Relaxed point defects in Cu2CdGeTe2S2 (Fmm2)

Each is one defect in a periodic cell, named by the atoms that it adds and removes. Nearby atoms may have rearranged, and its site needn't be the most stable one. Unless it was free, the lattice is the bulk crystal's, which may come from another functional.

One S vacancy (Cd6Cu12Ge6S11Te12, charge -2), loosely relaxed in r2SCAN+rVV10:
47
Lattice="-4.1017 8.2469 5.5784 -4.1017 8.2469 -5.5784 -8.2035 -8.2469 0" pbc="T T T"
Cu -6.044 6.217 -5.538
S -10.102 -0.026 -4.534
S -10.493 4.04 -4.513
S -6.249 8.226 -4.454
Cd -8.173 4.169 -3.373
Ge -8.275 0.031 -3.14
Cd -12.251 0.055 -3.116
Ge -4.045 4.146 -3.103
Ge -8.154 8.255 -3.136
Ge -12.264 4.141 -3.022
Te -12.323 6.348 -1.752
Te -7.986 2.061 -1.572
Te -8.039 -1.953 -1.478
Te -8.228 6.249 -1.529
Te -8.175 10.225 -1.475
Te -4.045 2.182 -1.425
Te -4.065 6.111 -1.358
Te -12.193 2.174 -1.283
Cu -10.071 -2.533 -0.18
Cu -9.972 2.302 -0.065
Cu -14.292 6.188 -0.096
Cu -10.389 6.242 -0.076
Cu -1.929 1.964 -0.002
Cu -6.225 6.224 0.049
Cu -10.32 10.356 0.007
Cu -6.162 10.304 0.095
Cu -6.065 -2.079 0.232
Cu -6.049 2.054 0.188
S -10.554 8.285 1.045
S -9.956 12.378 1.04
S -6.331 12.434 1.049
S -6.411 4.145 1.08
S -10.052 4.229 1.078
S -6.293 8.242 1.114
S -9.995 -4.305 1.166
S -5.878 -0.001 1.162
Cd -9.292 0.126 1.368
Ge -12.265 -0.062 2.007
Cd -12.307 4.077 2.395
Cd -4.143 4.151 2.395
Ge -8.224 4.08 2.515
Cd -8.42 8.212 2.461
Te -8.167 1.963 3.945
Te -12.257 1.838 3.963
Te -4.09 6.358 4.007
Te -8.163 6.036 4.206
Cu -10.193 2.035 5.506

One S vacancy (Cd6Cu12Ge6S11Te12, charge -1, atomic moments summing to 0.7 μB), loosely relaxed in r2SCAN+rVV10:
47
Lattice="-4.1017 8.2469 5.5784 -4.1017 8.2469 -5.5784 -8.2035 -8.2469 0" pbc="T T T"
Cu -6.129 6.177 -5.493
S -10.07 -0.02 -4.554
S -10.437 4.07 -4.532
S -6.295 8.208 -4.445
Cd -8.174 4.168 -3.281
Cd -12.246 0.05 -3.179
Ge -8.263 0.028 -3.138
Ge -4.053 4.12 -3.139
Ge -12.243 4.157 -3.079
Ge -8.183 8.251 -3.114
Te -12.355 6.368 -1.814
Te -7.994 2.019 -1.495
Te -4.048 2.14 -1.482
Te -8.237 6.275 -1.472
Te -8.072 -1.91 -1.412
Te -12.208 2.184 -1.368
Te -4.107 6.094 -1.435
Te -8.154 10.212 -1.444
Cu -10.144 -2.585 -0.243
Cu -10.032 2.358 -0.114
Cu -14.296 6.195 -0.111
Cu -10.428 6.246 -0.091
Cu -2.013 1.965 0.045
Cu -10.325 10.311 -0.026
Cu -6.206 6.219 0.066
Cu -6.112 10.312 0.091
Cu -6.031 -2.058 0.195
Cu -6.004 2.051 0.185
S -10.001 12.34 1.038
S -6.316 12.427 1.044
S -6.387 4.137 1.07
S -10.099 4.234 1.091
S -6.024 8.246 1.105
S -10.532 8.272 1.056
S -10.019 -4.292 1.164
S -5.892 -0.001 1.161
Cd -9.348 0.153 1.434
Ge -12.15 -0.033 2.232
Cd -8.28 8.204 2.342
Cd -12.335 4.107 2.45
Cd -4.145 4.14 2.419
Ge -8.226 4.092 2.479
Te -8.192 1.949 3.865
Te -12.293 1.881 4.068
Te -8.166 6.06 4.138
Te -4.137 6.332 4.081
Cu -10.167 2.043 5.499

One Te vacancy (Cd6Cu12Ge6S12Te11, charge -2), loosely relaxed in r2SCAN+rVV10:
47
Lattice="-4.1017 8.2469 5.5784 -4.1017 8.2469 -5.5784 -8.2035 -8.2469 0" pbc="T T T"
Cu -6.186 6.184 -5.478
S -10.032 0.023 -4.512
S -6.016 4.075 -4.532
S -6.326 8.254 -4.445
Cd -8.269 4.126 -3.261
Ge -8.163 -0.011 -3.189
Ge -12.267 3.615 -3.156
Cd -12.281 0.777 -3.122
Ge -4.216 4.287 -3.122
Ge -8.203 8.25 -3.129
Te -12.399 5.858 -1.686
Te -4.009 6.444 -1.684
Te -4.09 2.23 -1.561
Te -8.149 -1.957 -1.491
Te -8.252 1.952 -1.479
Te -7.993 10.234 -1.472
Te -8.2 6.266 -1.449
Cu -10.394 6.07 -0.131
Cu -6.002 6.186 -0.129
Cu -10.262 -2.157 -0.047
Cu -2.05 2.001 0.002
Cu -6.125 2.108 0.01
Cu -14.308 6.241 -0.007
Cu -14.177 10.335 -0.026
Cu -10.171 10.267 -0.048
Cu -6.111 -2.026 0.078
Cu -10.24 1.851 0.133
Cu -6.374 10.291 0.505
S -10.686 3.912 0.683
S -9.953 -4.191 0.978
S -6.357 -4.14 1.007
S -10.526 -0.135 1.031
S -5.979 4.191 0.977
S -10.453 8.158 0.965
S -5.95 0.04 1.086
S -5.926 8.206 1.059
S -6.482 12.447 1.068
Ge -8.241 4.229 2.034
Cd -3.908 4.162 2.331
Cd -8.243 -0.043 2.402
Cd -12.455 4.099 2.371
Cd -8.249 8.214 2.372
Ge -4.119 8.215 2.478
Te -8.085 2.226 3.955
Te -12.24 1.939 4.128
Te -8.179 6.087 4.108
Te -4.121 6.278 4.153

One Cu vacancy (Cd6Cu11Ge6S12Te12, charge -1), loosely relaxed in r2SCAN+rVV10:
47
Lattice="-4.1017 8.2469 5.5784 -4.1017 8.2469 -5.5784 -8.2035 -8.2469 0" pbc="T T T"
Cu -6.151 6.181 -5.553
Cd -12.217 0.038 -3.355
Cd -8.314 4.086 -3.356
Ge -8.237 -0.045 -3.188
Ge -4.121 4.124 -3.158
Ge -12.287 4.178 -3.187
Ge -8.196 8.25 -3.164
Te -12.315 2.172 -1.551
Te -8.206 6.243 -1.554
Te -8.188 -1.976 -1.509
Te -8.177 1.96 -1.544
Te -4.047 2.165 -1.499
Te -12.31 6.111 -1.503
Te -4.096 6.135 -1.547
Te -8.245 10.212 -1.501
Cu -1.931 2.064 -0.055
Cu -10.261 -2.057 0.004
Cu -6.154 -1.988 0.04
Cu -10.255 2.058 -0.013
Cu -6.123 2.086 0.001
Cu -10.246 6.171 0.012
Cu -6.161 6.185 -0.02
Cu -10.363 10.301 -0.048
Cu -6.173 10.272 -0.005
Cu -14.35 6.094 0.054
S -10.049 -4.124 1.031
S -6.443 -4.054 0.958
S -10.486 0.002 1.038
S -2.262 0.019 1.017
S -10.034 4.111 1.041
S -6.369 4.138 1.023
S -14.083 8.161 0.966
S -10.473 8.236 1.029
S -5.942 8.223 1.031
S -10.056 12.346 1.027
S -5.96 0.04 1.061
S -6.356 12.308 1.066
Cd -4.107 4.109 2.298
Cd -8.217 8.27 2.294
Cd -8.222 0.093 2.386
Cd -12.307 4.032 2.396
Ge -8.193 4.11 2.443
Ge -4.116 8.261 2.455
Te -8.194 6.125 4.062
Te -4.089 6.25 4.073
Te -12.095 1.904 4.169
Te -8.374 2.226 4.153

One Cd vacancy (Cd5Cu12Ge6S12Te12, charge -2), loosely relaxed in r2SCAN+rVV10:
47
Lattice="-4.1017 8.2469 5.5784 -4.1017 8.2469 -5.5784 -8.2035 -8.2469 0" pbc="T T T"
Cu -10.236 2.03 -5.48
Cu -6.153 6.231 -5.467
S -9.992 -0.01 -4.492
S -10.47 4.13 -4.529
S -5.934 4.118 -4.525
S -6.407 8.256 -4.457
Ge -8.181 -0.004 -3.211
Cd -8.206 4.129 -3.249
Ge -8.241 8.264 -3.199
Ge -12.309 4.028 -3.108
Ge -4.101 4.227 -3.104
Te -12.319 1.867 -1.768
Te -4.079 6.38 -1.759
Te -8.227 -1.971 -1.531
Te -8.212 1.955 -1.514
Te -4.081 2.218 -1.485
Te -12.315 6.036 -1.487
Te -8.18 6.303 -1.507
Te -8.174 10.243 -1.525
Cu -10.394 -2.08 -0.054
Cu -10.406 2.063 -0.085
Cu -6.007 6.191 -0.082
Cu -6.018 10.317 -0.063
Cu -6.179 -2.067 -0.021
Cu -6.163 2.058 -0.005
Cu -10.241 6.186 -0.007
Cu -10.226 10.317 -0.007
Cu -2.074 2.03 0.096
Cu -14.344 6.202 0.087
S -10.031 -4.11 1.029
S -10.499 0.003 1.036
S -6.029 -0.014 1.041
S -10.058 4.086 0.987
S -6.354 4.154 0.99
S -5.922 8.24 1.038
S -10.382 8.254 1.044
S -6.373 12.342 1.033
Cd -12.315 4.096 2.306
Cd -4.098 4.167 2.299
Cd -8.263 -0.044 2.351
Ge -8.206 4.123 2.39
Cd -8.157 8.292 2.356
Ge -4.107 8.254 2.453
Te -12.296 1.972 4.128
Te -8.203 2.16 4.075
Te -8.172 6.087 4.081
Te -4.092 6.287 4.119

One Ge vacancy (Cd6Cu12Ge5S12Te12, charge -4), loosely relaxed in r2SCAN+rVV10:
47
Lattice="-4.1017 8.2469 5.5784 -4.1017 8.2469 -5.5784 -8.2035 -8.2469 0" pbc="T T T"
Cd -8.214 4.148 -3.312
Cd -4.116 8.242 -3.328
Ge -8.203 -0.002 -3.187
Ge -8.237 8.266 -3.188
Ge -12.324 4.117 -3.138
Ge -4.109 4.141 -3.139
Te -8.185 -2.038 -1.63
Te -8.17 10.281 -1.602
Te -8.186 1.993 -1.547
Te -12.32 2.125 -1.479
Te -4.071 2.173 -1.47
Te -12.301 6.085 -1.456
Te -4.06 6.126 -1.463
Te -8.153 6.293 -1.54
Cu -6.272 -6.182 -0.032
Cu -6.189 -2.061 -0.028
Cu -10.151 -2.01 0.047
Cu -10.242 1.973 0.035
Cu -6.144 2.097 0.008
Cu -1.924 2.093 -0.006
Cu -14.488 6.157 -0.04
Cu -10.204 6.158 0.004
Cu -10.208 10.288 -0.047
Cu -10.144 14.418 -0.027
Cu -6.136 6.27 0.102
Cu -6.215 10.244 0.086
S -6.382 -4.111 1.033
S -10.393 -0.018 1.05
S -5.988 -0.006 1.006
S -2.306 -0.002 0.999
S -10.026 4.079 1.015
S -6.377 4.152 1.042
S -14.132 8.238 0.99
S -10.435 8.241 1.019
S -10.044 12.332 1.029
S -10.054 -4.1 1.06
S -5.985 8.264 1.119
S -6.38 12.352 1.051
Cd -8.291 -0.03 2.264
Cd -8.141 8.273 2.256
Cd -12.314 3.875 2.406
Ge -8.217 4.12 2.428
Cd -4.109 4.371 2.45
Te -12.304 1.726 3.982
Te -4.116 6.552 3.988
Te -8.212 2.143 4.092
Te -8.186 6.098 4.09

One Ge vacancy (Cd6Cu12Ge5S12Te12, charge -2), loosely relaxed in r2SCAN+rVV10:
47
Lattice="-4.1017 8.2469 5.5784 -4.1017 8.2469 -5.5784 -8.2035 -8.2469 0" pbc="T T T"
S -10.021 -0.037 -4.527
S -10.497 4.089 -4.545
S -6.426 8.265 -4.508
Cd -8.213 4.158 -3.304
Ge -8.17 -0.073 -3.19
Ge -8.276 8.337 -3.164
Cd -4.124 8.254 -3.25
Ge -12.317 4.105 -3.119
Ge -4.111 4.169 -3.13
Te -8.17 -2.151 -1.639
Te -8.155 1.942 -1.579
Te -8.172 10.407 -1.6
Te -4.082 2.174 -1.506
Te -12.3 6.091 -1.479
Te -8.184 6.33 -1.542
Te -12.304 2.14 -1.446
Te -4.051 6.128 -1.439
Cu -6.252 -6.221 -0.018
Cu -6.184 -2.085 -0.006
Cu -10.125 -2.016 0.038
Cu -10.187 1.943 0.02
Cu -6.141 2.097 0.005
Cu -1.976 2.074 0.007
Cu -10.216 6.124 0.01
Cu -14.479 6.152 -0.038
Cu -10.213 10.323 -0.046
Cu -10.17 14.455 -0.014
Cu -6.152 6.29 0.078
Cu -6.218 10.255 0.089
S -10.037 -4.122 1.04
S -5.978 -0.002 0.987
S -10.017 4.036 1.019
S -6.384 4.173 1.022
S -10.452 8.237 0.984
S -10.031 12.391 1.013
S -6.375 12.368 1.03
S -10.401 -0.041 1.058
S -6.004 8.269 1.116
Cd -8.269 -0.02 2.234
Cd -8.178 8.262 2.231
Cd -12.287 3.734 2.304
Cd -4.116 4.522 2.326
Ge -8.202 4.122 2.439
Te -12.323 1.527 4.078
Te -8.212 2.137 4.081
Te -8.19 6.108 4.086
Te -4.115 6.772 4.052

One Ge vacancy (Cd6Cu12Ge5S12Te12, charge -3, atomic moments summing to 0.7 μB), loosely relaxed in r2SCAN+rVV10:
47
Lattice="-4.1017 8.2469 5.5784 -4.1017 8.2469 -5.5784 -8.2035 -8.2469 0" pbc="T T T"
S -10.491 4.111 -4.544
Cd -8.214 4.153 -3.303
Cd -4.119 8.253 -3.284
Ge -8.182 -0.044 -3.186
Ge -8.255 8.31 -3.175
Ge -12.319 4.114 -3.128
Ge -4.108 4.158 -3.129
Te -8.172 -2.107 -1.641
Te -8.184 1.964 -1.561
Te -8.175 10.357 -1.608
Te -12.319 2.136 -1.462
Te -4.084 2.173 -1.493
Te -12.292 6.093 -1.472
Te -8.162 6.316 -1.547
Te -4.056 6.135 -1.449
Cu -6.275 -6.201 -0.034
Cu -6.183 -2.073 -0.017
Cu -10.131 -2.01 0.035
Cu -10.229 1.959 0.036
Cu -6.149 2.096 0.002
Cu -1.969 2.088 0.01
Cu -14.459 6.141 -0.019
Cu -10.203 6.144 -0.002
Cu -10.213 10.314 -0.049
Cu -10.153 14.434 -0.023
Cu -6.143 6.28 0.09
Cu -6.225 10.24 0.087
S -10.043 -4.108 1.048
S -5.978 -0.003 0.996
S -2.314 0.007 1.038
S -10.015 4.064 1.013
S -6.385 4.161 1.029
S -14.123 8.225 1.023
S -10.447 8.242 0.999
S -10.037 12.365 1.025
S -6.377 12.351 1.044
S -10.399 -0.032 1.057
S -5.991 8.262 1.126
Cd -8.276 -0.021 2.244
Cd -8.161 8.268 2.24
Cd -12.288 3.784 2.345
Ge -8.209 4.122 2.437
Cd -4.119 4.457 2.37
Te -12.337 1.632 4.031
Te -4.093 6.635 4.037
Te -8.218 2.14 4.087
Te -8.185 6.108 4.088

One interstitial S atom (Cd6Cu12Ge6S13Te12, charge -2), loosely relaxed in r2SCAN+rVV10:
49
Lattice="-4.1017 8.2469 5.5784 -4.1017 8.2469 -5.5784 -8.2035 -8.2469 0" pbc="T T T"
Cu -6.207 6.215 -5.51
S -10.363 3.496 -4.621
S -6.11 4.126 -4.479
S -6.112 8.308 -4.517
S -10.001 0.007 -4.413
Cd -8.351 3.966 -3.173
Ge -12.097 4.435 -3.212
Ge -8.04 8.377 -3.232
Ge -8.11 -0.048 -3.065
Cd -12.198 0.093 -3.099
Ge -4.269 4.125 -3.116
Te -8.35 -2.258 -1.803
Te -8.283 6.32 -1.645
Te -12.187 2.279 -1.479
Te -4.173 6.114 -1.475
Te -8.039 10.238 -1.45
Te -4.022 2.246 -1.432
Te -8.023 1.858 -1.317
Te -12.431 5.902 -0.918
Cu -6.413 -2.859 -0.3
Cu -6.299 6.361 -0.088
Cu -10.288 -2.142 -0.015
Cu -1.843 2.086 -0.047
Cu -10.18 2.025 0.054
Cu -10.148 6.285 0.106
Cu -10.132 10.346 0.062
Cu -5.981 10.401 0.066
Cu -5.958 2.47 0.224
Cu -14.616 6.277 0.282
S -5.511 0.391 0.881
S -10.622 -0.064 1.013
S -9.768 4.141 0.993
S -6.697 12.402 0.995
S -9.941 -4.138 1.067
S -10.384 8.318 1.114
S -6.083 8.331 1.053
S -6.242 4.438 1.165
S -7.128 -1.865 1.579
Cd -12.333 4.1 1.675
Cd -3.94 4.127 2.354
Ge -4.247 8.248 2.394
Ge -8.092 4.18 2.499
Cd -8.229 8.25 2.504
Cd -8.697 -0.287 2.675
Te -12.209 2.089 3.831
Te -7.945 2.049 3.945
Te -4.168 6.322 4.091
Te -8.328 6.082 4.254
Cu -10.107 1.674 5.221

One interstitial Te atom (Cd6Cu12Ge6S12Te13, charge -2), loosely relaxed in r2SCAN+rVV10:
49
Lattice="-4.1017 8.2469 5.5784 -4.1017 8.2469 -5.5784 -8.2035 -8.2469 0" pbc="T T T"
Cu -10.485 2.093 -5.253
S -6.01 8.324 -4.522
S -9.961 -0.013 -4.447
S -10.774 4.175 -4.356
Cd -8.245 4.333 -3.523
Ge -8.28 8.189 -3.39
Cd -12.156 0.042 -3.187
Ge -8.125 0.083 -3.107
Ge -4.151 4.019 -3.085
Ge -12.534 4.077 -2.995
Te -8.017 -1.952 -1.561
Te -8.19 2.17 -1.645
Te -3.805 6.065 -1.564
Te -8.25 10.159 -1.573
Te -4.123 1.954 -1.489
Te -8.115 6.306 -1.528
Te -12.33 2.126 -1.39
Te -12.249 6.031 -1.342
Cu -5.934 6.311 -0.266
Te -4.481 -1.726 -0.141
Cu -6.238 2.065 0.041
Cu -2.023 2.078 -0.023
Cu -10.164 2.161 0.029
Cu -10.083 6.251 0.037
Cu -10.285 10.324 -0.023
Cu -6.243 10.278 -0.015
Cu -9.998 -2.01 0.079
Cu -14.209 6.131 0.258
Cu -6.904 -1.784 0.718
S -5.93 4.256 0.708
S -5.914 8.242 0.942
S -10.101 -4.124 1.039
S -10.48 0.063 1.012
S -10.284 4.214 1.036
S -6.484 12.295 1.036
S -9.957 12.373 1
S -10.419 8.273 1.051
S -6.532 0.306 1.475
Ge -8.237 3.334 1.893
Cd -12.471 4.158 2.248
Cd -8.172 8.054 2.279
Cd -4.089 4.127 2.366
Ge -4.141 8.301 2.378
Cd -8.697 0.104 2.853
Te -7.244 5.556 3.152
Te -12.281 2.04 4.021
Te -3.796 6.372 4.079
Te -8.436 2.312 4.46
Cu -5.936 6.326 5.488

One interstitial Cu atom (Cd6Cu13Ge6S12Te12, charge +1), relaxed in r2SCAN+rVV10:
49
Lattice="-4.1017 8.2469 5.5784 -4.1017 8.2469 -5.5784 -8.2035 -8.2469 0" pbc="T T T"
Cu -10.256 2.059 -5.465
S -10.028 -0.035 -4.517
S -10.623 4.123 -4.44
Cd -4.13 8.247 -3.302
Ge -8.184 -0.048 -3.164
Cd -7.766 4.049 -3.22
Ge -12.573 4.073 -3.191
Ge -4.026 4.122 -3.154
Ge -8.182 8.319 -3.204
Cu -10.049 5.247 -2.578
Te -12.373 6.107 -1.556
Te -8.192 -1.978 -1.477
Te -8.227 1.943 -1.526
Te -12.35 2.135 -1.515
Te -4.168 2.143 -1.545
Te -4.102 6.109 -1.523
Te -8.021 6.343 -1.528
Te -8.185 10.232 -1.506
Cu -2.114 2.076 -0.072
Cu -10.196 6.146 -0.14
Cu -10.267 -2.021 -0.005
Cu -6.201 2.03 0.018
Cu -10.294 2.105 -0.005
Cu -10.254 10.238 -0.018
Cu -6.154 10.26 0.033
Cu -10.202 14.465 -0.005
Cu -6.178 -2.09 0.099
Cu -14.374 6.152 0.107
Cu -6.037 6.134 0.182
S -10.227 -4.127 0.946
S -9.867 12.348 0.908
S -10.5 0.04 0.999
S -5.95 -0.012 1.047
S -2.271 0.031 0.979
S -10.049 4.132 1.015
S -6.442 4.082 1.046
S -10.475 8.178 0.98
S -5.945 8.218 1.096
S -6.302 12.328 1.051
Cd -8.257 0.079 2.287
Cd -12.267 4.122 2.343
Cd -4.213 4.136 2.321
Cd -8.25 8.198 2.325
Ge -12.288 0.029 2.452
Ge -8.253 4.135 2.464
Te -12.287 1.987 4.119
Te -8.237 2.17 4.119
Te -8.205 6.079 4.144
Te -4.048 6.286 4.07

One interstitial Cd atom (Cd7Cu12Ge6S12Te12, charge +2), loosely relaxed in r2SCAN+rVV10:
49
Lattice="-4.1017 8.2469 5.5784 -4.1017 8.2469 -5.5784 -8.2035 -8.2469 0" pbc="T T T"
Cu -6.15 6.134 -5.527
S -6.183 8.229 -4.605
S -10.075 -0.029 -4.456
S -5.936 4.091 -4.516
Cd -8.22 4.047 -3.259
Ge -12.334 4.055 -3.217
Ge -7.976 8.238 -3.235
Cd -12.294 0.009 -3.136
Ge -8.226 0 -3.063
Ge -4.095 4.159 -3.148
Te -8.275 6.274 -1.593
Te -8.224 10.223 -1.599
Te -4.083 2.18 -1.53
Te -12.267 6.018 -1.487
Te -8.244 -1.969 -1.438
Te -8.208 1.957 -1.427
Te -12.315 2.19 -1.448
Te -4.138 6.083 -1.448
Cu -6.273 6.163 -0.063
Cu -6.244 -6.267 0.003
Cu -6.146 -2.138 -0.024
Cu -2.06 2.049 0.001
Cu -6.11 2.068 0.004
Cu -14.445 6.242 -0.036
Cu -6.232 10.373 -0.044
Cu -10.314 -2.032 0.081
Cu -10.28 2 0.08
Cu -10.242 6.188 0.136
Cu -10.187 10.279 0.094
S -5.679 -0.038 0.895
S -6.212 8.253 0.882
S -6.39 -4.187 1.003
S -10.043 -4.145 0.992
S -10.046 4.102 1.024
S -6.396 4.123 0.985
S -10.552 8.244 1.048
S -6.402 12.426 0.99
S -10.67 -0.005 1.115
Cd -4.114 4.111 2.205
Cd -12.339 4.231 2.271
Cd -8.341 8.253 2.347
Ge -4.466 8.251 2.28
Ge -8.203 4.173 2.36
Cd -7.042 0.038 2.932
Cd -10 0.011 3.633
Te -12.393 1.997 3.967
Te -4.214 6.265 3.974
Te -8.171 2.267 4.143
Te -8.176 6.084 4.073

One interstitial Ge atom (Cd6Cu12Ge7S12Te12, charge +2), loosely relaxed in r2SCAN+rVV10:
49
Lattice="-4.1017 8.2469 5.5784 -4.1017 8.2469 -5.5784 -8.2035 -8.2469 0" pbc="T T T"
Cu -10.227 2.09 -5.52
Cu -6.193 6.158 -5.476
S -5.935 4.109 -4.508
S -6.356 8.247 -4.537
S -10.121 -0.034 -4.408
Cd -8.213 4.106 -3.262
Ge -12.339 4.067 -3.174
Ge -8.172 0.001 -3.084
Ge -4.093 4.133 -3.134
Cd -4.229 8.243 -3.143
Ge -8.172 8.257 -3.147
Te -12.225 6.089 -1.554
Te -8.237 -1.976 -1.469
Te -8.207 1.974 -1.459
Te -4.093 2.147 -1.539
Te -4.102 6.075 -1.455
Te -8.275 6.278 -1.529
Te -8.24 10.242 -1.527
Te -12.297 2.172 -1.449
Cu -6.23 6.151 -0.055
Cu -6.16 -2.095 -0.024
Cu -6.127 2.102 0.003
Cu -2.117 2.065 0.049
Cu -14.351 6.126 0.012
Cu -6.201 10.315 -0.036
Cu -10.274 -2.016 0.088
Cu -10.255 2.009 0.088
Cu -10.254 6.182 0.101
Cu -10.232 10.306 0.084
S -5.784 -0.006 0.905
S -6.074 8.221 0.906
S -10.045 -4.131 1.013
S -6.381 -4.111 1.032
S -10.056 4.102 1.035
S -6.397 4.133 1.007
S -10.527 8.248 1.024
S -6.378 12.348 1.031
S -10.532 0 1.129
Cd -7.956 0.02 2.122
Cd -4.116 4.091 2.235
Cd -12.314 4.172 2.293
Cd -8.269 8.245 2.294
Ge -8.218 4.178 2.394
Ge -4.344 8.251 2.358
Te -8.124 2.18 4.035
Te -4.206 6.243 4.05
Ge -10.176 -0.007 4.094
Te -12.382 1.995 4.077
Te -8.186 6.099 4.075

One interstitial Ge atom (Cd6Cu12Ge7S12Te12, charge +1, atomic moments summing to 0.7 μB), loosely relaxed in r2SCAN+rVV10:
49
Lattice="-4.1017 8.2469 5.5784 -4.1017 8.2469 -5.5784 -8.2035 -8.2469 0" pbc="T T T"
Cu -10.311 2.004 -5.575
Cu -6.16 6.184 -5.445
S -10.513 4.07 -4.542
S -5.891 4.12 -4.503
S -6.228 8.24 -4.46
S -10.144 -0.028 -4.427
Cd -8.209 4.087 -3.344
Ge -8.25 -0.017 -3.098
Ge -12.316 4.057 -3.106
Ge -4.069 4.185 -3.088
Ge -8.081 8.261 -3.129
Cd -12.31 0.014 -3.033
Te -8.331 6.237 -1.594
Te -8.292 10.282 -1.573
Te -8.198 -2.007 -1.5
Te -8.166 1.989 -1.517
Te -4.076 2.204 -1.466
Te -12.255 6.11 -1.53
Te -12.313 2.181 -1.32
Te -4.085 6.096 -1.328
Cu -6.307 6.207 -0.085
Cu -6.161 -2.137 0.029
Cu -6.138 2.116 0.033
Cu -14.417 6.194 -0.023
Cu -6.297 10.347 -0.015
Cu -10.177 -2.039 0.137
Cu -10.171 2.008 0.072
Cu -2.075 2.036 0.106
Cu -10.279 6.164 0.109
Cu -10.265 10.312 0.099
S -5.606 -0.01 0.841
S -6.489 8.25 0.906
S -10.03 4.1 1.05
S -6.419 4.158 0.999
S -10.582 8.24 1.024
S -6.398 12.409 1.039
S -10.008 -4.16 1.06
S -10.094 0.003 1.163
Cd -7.7 0.002 2.122
Ge -4.506 8.239 2.072
Cd -4.119 4.153 2.224
Cd -12.31 4.118 2.287
Ge -8.201 4.15 2.416
Cd -8.485 8.245 2.47
Ge -10.255 -0.005 3.745
Te -12.433 1.93 3.992
Te -8.155 2.144 4.047
Te -4.246 6.306 3.982
Te -8.179 6.046 4.139

S in place of one Cd atom (Cd5Cu12Ge6S13Te12, charge +2), loosely relaxed in r2SCAN+rVV10:
48
Lattice="-4.1017 8.2469 5.5784 -4.1017 8.2469 -5.5784 -8.2035 -8.2469 0" pbc="T T T"
Cu -10.252 2.048 -5.522
Ge -8.127 0.021 -3.276
Ge -12.303 4.062 -3.25
Cd -8.215 4.165 -3.322
Ge -4.171 4.2 -3.285
Ge -8.27 8.258 -3.215
S -4.378 8.226 -2.763
Te -8.209 -1.951 -1.606
Te -8.188 1.988 -1.591
Te -8.124 6.296 -1.556
Te -12.235 2.027 -1.466
Te -4.156 2.334 -1.477
Te -8.114 10.207 -1.538
Te -12.263 5.892 -1.411
Te -4.032 6.206 -1.446
Cu -10.207 10.29 -0.064
Cu -10.165 -2.022 0.04
Cu -6.225 -2.016 -0.024
Cu -2.118 -2.015 -0.046
Cu -10.176 2.01 0.031
Cu -6.21 2.046 0.015
Cu -2.087 2.041 -0.028
Cu -14.345 6.212 0.013
Cu -10.145 6.201 0.012
Cu -6.1 6.205 0.043
Cu -6.082 10.278 0.049
S -2.534 0.019 0.833
S -13.971 8.245 0.93
S -10.082 12.381 0.918
S -10.055 -4.125 0.988
S -6.371 -4.103 0.971
S -6.056 0 1.042
S -10.03 4.09 1.001
S -6.37 4.134 1.016
S -10.327 8.252 1.01
S -6.386 12.371 1.003
S -10.429 -0.01 1.099
S -5.925 8.235 1.083
Cd -12.3 4.097 2.275
Cd -4.121 4.135 2.325
Ge -8.212 4.092 2.408
Cd -8.167 8.335 2.383
Cd -8.209 -0.126 2.458
Ge -12.296 0.008 2.475
Te -8.271 6.094 4.049
Te -12.297 1.992 4.093
Te -8.214 2.131 4.095
Te -4.104 6.283 4.092

S in place of one Ge atom (Cd6Cu12Ge5S13Te12, charge +1, atomic moments summing to 0.8 μB), loosely relaxed in r2SCAN+rVV10:
48
Lattice="-4.1017 8.2469 5.5784 -4.1017 8.2469 -5.5784 -8.2035 -8.2469 0" pbc="T T T"
Cu -10.208 2.072 -5.48
Cu -6.184 6.156 -5.468
S -10.06 -0.014 -4.494
S -6.349 8.24 -4.485
Cd -8.231 4.146 -3.36
Cd -4.108 8.256 -3.173
Ge -8.22 -0.034 -3.138
Ge -12.335 4.136 -3.129
Ge -4.109 4.123 -3.114
Ge -8.214 8.277 -3.141
Te -8.104 -2.085 -1.597
Te -8.088 2.006 -1.581
Te -8.298 6.259 -1.556
Te -4.048 2.128 -1.511
Te -12.269 2.189 -1.451
Te -12.326 6.145 -1.523
Te -4.066 6.084 -1.452
Te -8.26 10.304 -1.549
Cu -10.104 2.074 -0.055
Cu -6.234 6.207 -0.059
Cu -10.11 -2.038 -0.049
Cu -6.113 -2.032 -0.002
Cu -6.099 2.083 0.009
Cu -10.303 6.164 0.027
Cu -10.287 10.275 0.009
Cu -6.204 10.285 -0.032
Cu -2.055 2.065 0.089
Cu -14.31 6.167 0.081
S -10.131 0.018 0.772
S -6.224 8.239 0.834
S -10.043 -4.102 1.027
S -6.425 -4.101 1.012
S -5.885 0.012 1.006
S -10.016 4.107 1.017
S -6.38 4.146 0.994
S -10.534 8.229 1.021
S -10.024 12.324 1.046
S -6.399 12.352 1.023
Cd -8.15 0.019 2.234
Cd -12.311 3.955 2.241
Cd -8.27 8.253 2.24
Cd -4.127 4.24 2.268
Ge -8.193 4.133 2.428
S -4.266 8.209 2.719
Te -8.219 2.143 4.06
Te -8.153 6.119 4.062
Te -12.283 1.889 4.194
Te -4.107 6.312 4.219
